Relaxed crystal structures

Fe3GaB (C2/m), relaxed in r2SCAN:
{"group": "C2/m", "cell": {"a": 9.561, "b": 2.896, "c": 7.969, "beta": 91.63}, "sites": [["Fe", "4i", 0.0527, 0, 0.3626], ["Fe", "4i", 0.2343, 0, 0.6362], ["Fe", "4i", 0.4338, 0, 0.1601], ["Ga", "4i", 0.1591, 0, 0.0891], ["B", "4i", 0.4117, 0, 0.4471]]}

Mn2FeGaN (C2/m), relaxed in r2SCAN:
{"group": "C2/m", "cell": {"a": 5.597, "b": 5.556, "c": 3.855, "beta": 93.75}, "sites": [["Mn", "4e", 0.25, 0.25, 0], ["Fe", "2c", 0, 0, 0.5], ["Ga", "2d", 0, 0.5, 0.5], ["N", "2a", 0, 0, 0]]}

CeCo3Ga2 (P-62m), relaxed in r2SCAN:
{"group": "P-62m", "cell": {"a": 8.866, "c": 4.043}, "sites": [["Ce", "1a", 0, 0, 0], ["Ce", "2d", "1/3", "2/3", 0.5], ["Co", "3g", 0.2928, 0, 0.5], ["Co", "6j", 0.1725, 0.3532, 0], ["Ga", "3f", 0.501, 0, 0], ["Ga", "3g", 0.7173, 0, 0.5]]}

URhGa (P-62m), relaxed in r2SCAN:
{"group": "P-62m", "cell": {"a": 6.96, "c": 4.026}, "sites": [["U", "3f", 0.4205, 0, 0], ["Rh", "1a", 0, 0, 0], ["Rh", "2d", "1/3", "2/3", 0.5], ["Ga", "3g", 0.7624, 0, 0.5]]}
